Relaxed surfaces of Ca3Sn2O7 (Cmc21)

Miller indices refer to the conventional cell with roughly a = 19.9 Å, b = 5.6 Å, c = 5.8 Å. A slab's termination, or an adsorbate's site, needn't be the most stable one. Unless it was free, the lattice is the bulk crystal's, which may come from another functional.

A (100) slab (12 Ca, 28 O and 8 Sn atoms), relaxed in r2SCAN:
48
Lattice="5.5611 0 0 0 5.7203 0 0 0 32.7277" pbc="T T F"
O 4.667 0.044 7.533
O 0.895 2.905 7.533
Ca 1.247 0.655 7.734
Ca 4.314 3.515 7.734
O 3.115 2.047 9.08
O 2.446 4.907 9.08
Sn 4.15 0.304 9.473
Sn 1.411 3.164 9.473
O 0.32 1.411 9.899
O 5.241 4.271 9.899
O 3.594 0.518 11.449
O 1.967 3.378 11.449
Ca 4.245 2.837 11.451
Ca 1.316 5.697 11.451
O 0.29 1.44 12.99
O 5.271 4.3 12.99
Sn 4.164 0.295 13.422
Sn 1.397 3.155 13.422
O 3.068 1.997 13.832
O 2.493 4.857 13.832
Ca 1.344 0.62 15.215
Ca 4.217 3.481 15.215
O 4.671 0.086 15.388
O 0.89 2.947 15.388
O 1.891 0.086 17.34
O 3.67 2.947 17.34
Ca 4.124 0.62 17.512
Ca 1.437 3.481 17.512
O 0.287 1.997 18.896
O 5.274 4.857 18.896
Sn 1.384 0.295 19.306
Sn 4.177 3.155 19.306
O 3.07 1.44 19.738
O 2.491 4.3 19.738
O 0.814 0.518 21.279
Ca 1.465 2.837 21.277
O 4.748 3.378 21.279
Ca 4.096 5.697 21.277
O 3.1 1.411 22.829
O 2.461 4.271 22.829
Sn 1.37 0.304 23.255
Sn 4.191 3.164 23.255
O 0.335 2.047 23.648
O 5.227 4.907 23.648
Ca 4.028 0.655 24.994
Ca 1.533 3.515 24.994
O 1.886 0.044 25.195
O 3.675 2.905 25.195

A (110) slab (12 Ca, 28 O and 8 Sn atoms), relaxed in r2SCAN:
48
Lattice="5.7203 0 0 0 10.2162 0 0 0 26.4663" pbc="T T F"
O 2.265 6.222 7.814
O 5.708 4.191 8.241
Ca 3.461 4.391 8.211
O 5.645 7.962 8.571
Sn 0.532 6.022 8.725
Ca 3.342 7.859 8.995
O 2.228 9.878 8.959
Sn 0.517 9.46 9.828
O 4.335 5.898 9.899
O 2.9 3.288 10.094
Ca 3.392 1.026 10.325
O 0.035 1.089 10.485
Ca 0.508 3.349 10.458
O 1.354 5.659 10.538
O 4.399 8.918 10.843
Sn 3.133 4.961 11.331
O 1.386 8.596 11.435
Ca 5.628 6.866 11.869
O 4.81 4.122 12.21
O 2.847 0.575 12.477
O 3.367 6.682 12.498
Sn 3.137 8.753 12.533
O 1.956 3.987 12.742
Ca 0.495 0.245 12.797
Ca 3.355 2.403 13.669
O 4.816 8.878 13.725
Sn 0.277 4.111 13.934
O 5.707 2.073 13.99
O 0.507 6.183 13.968
O 1.95 8.742 14.256
Ca 2.768 5.998 14.598
O 4.246 4.269 15.032
Sn 0.272 7.904 15.135
O 1.539 3.946 15.623
O 4.214 7.205 15.928
O 2.896 1.559 15.981
Ca 3.369 9.515 16.008
Ca 0.532 1.622 16.142
O 0.04 9.576 16.372
Sn 3.377 3.404 16.639
O 1.475 6.966 16.567
O 5.088 2.987 17.507
Ca 0.482 5.005 17.471
Sn 3.392 6.843 17.741
O 2.785 4.903 17.895
O 2.848 8.673 18.225
Ca 0.6 8.474 18.255
O 5.125 6.642 18.653

A (010) slab (24 Ca, 56 O and 16 Sn atoms), relaxed in r2SCAN:
96
Lattice="5.7203 0 0 0 19.6611 0 0 0 25.5674" pbc="T T F"
O 2.233 1.957 7.697
O 1.346 8.1 7.699
O 1.346 11.561 7.699
O 2.233 17.705 7.697
O 5.678 0 7.901
Ca 3.347 0 8.259
O 2.961 5.857 8.284
O 2.961 13.804 8.284
Ca 0.561 6.063 8.352
Ca 0.561 13.598 8.352
Ca 0.188 9.831 8.527
Sn 0.521 1.836 8.644
Ca 3.413 3.691 8.604
Ca 3.413 15.97 8.604
Sn 0.521 17.825 8.644
Sn 3.016 7.819 8.713
Sn 3.016 11.842 8.713
O 0.076 3.821 8.766
O 0.076 15.84 8.766
O 3.551 9.831 8.902
O 4.869 7.458 9.614
O 4.869 12.203 9.614
O 4.391 1.598 9.722
O 4.391 18.063 9.722
O 1.38 1.537 10.446
O 1.38 18.124 10.446
O 2.064 7.582 10.485
O 2.064 12.079 10.485
O 2.899 3.912 10.823
O 0.481 9.831 10.841
O 2.899 15.749 10.823
Ca 0.559 3.71 11.246
Ca 0.559 15.951 11.246
Ca 5.666 0 11.372
Sn 3.166 1.967 11.388
Sn 0.242 7.85 11.381
Sn 0.242 11.811 11.381
Sn 3.166 17.694 11.388
Ca 3.435 6.006 11.454
Ca 2.803 9.831 11.48
Ca 3.435 13.655 11.454
O 0.06 5.861 11.831
O 0.06 13.8 11.831
O 3.398 0 11.975
O 4.834 2.433 12.512
O 4.242 8.267 12.453
O 4.242 11.394 12.453
O 4.834 17.228 12.512
O 1.974 2.433 13.055
O 1.382 8.267 13.114
O 1.382 11.394 13.114
O 1.974 17.228 13.055
O 0.537 0 13.592
O 2.92 5.861 13.736
O 2.92 13.8 13.736
Ca 0.575 6.006 14.113
Ca 5.663 9.831 14.088
Ca 0.575 13.655 14.113
Ca 2.806 0 14.195
Sn 0.305 1.967 14.179
Sn 3.102 7.85 14.186
Sn 3.102 11.811 14.186
Sn 0.305 17.694 14.179
Ca 3.42 3.71 14.321
Ca 3.42 15.951 14.321
O 0.039 3.912 14.744
O 3.341 9.831 14.726
O 0.039 15.749 14.744
O 4.24 1.537 15.121
O 4.924 7.582 15.082
O 4.924 12.079 15.082
O 4.24 18.124 15.121
O 1.531 1.598 15.846
O 1.531 18.063 15.846
O 2.008 7.458 15.954
O 2.008 12.203 15.954
O 0.691 9.831 16.665
O 2.936 3.821 16.802
O 2.936 15.84 16.802
Sn 3.381 1.836 16.924
Sn 0.155 7.819 16.855
Sn 0.155 11.842 16.855
Sn 3.381 17.825 16.924
Ca 0.553 3.691 16.963
Ca 3.048 9.831 17.04
Ca 0.553 15.97 16.963
Ca 3.421 6.063 17.215
Ca 3.421 13.598 17.215
Ca 0.486 0 17.309
O 0.101 5.857 17.284
O 0.101 13.804 17.284
O 2.818 0 17.667
O 5.093 1.957 17.87
O 4.206 8.1 17.868
O 4.206 11.561 17.868
O 5.093 17.705 17.87
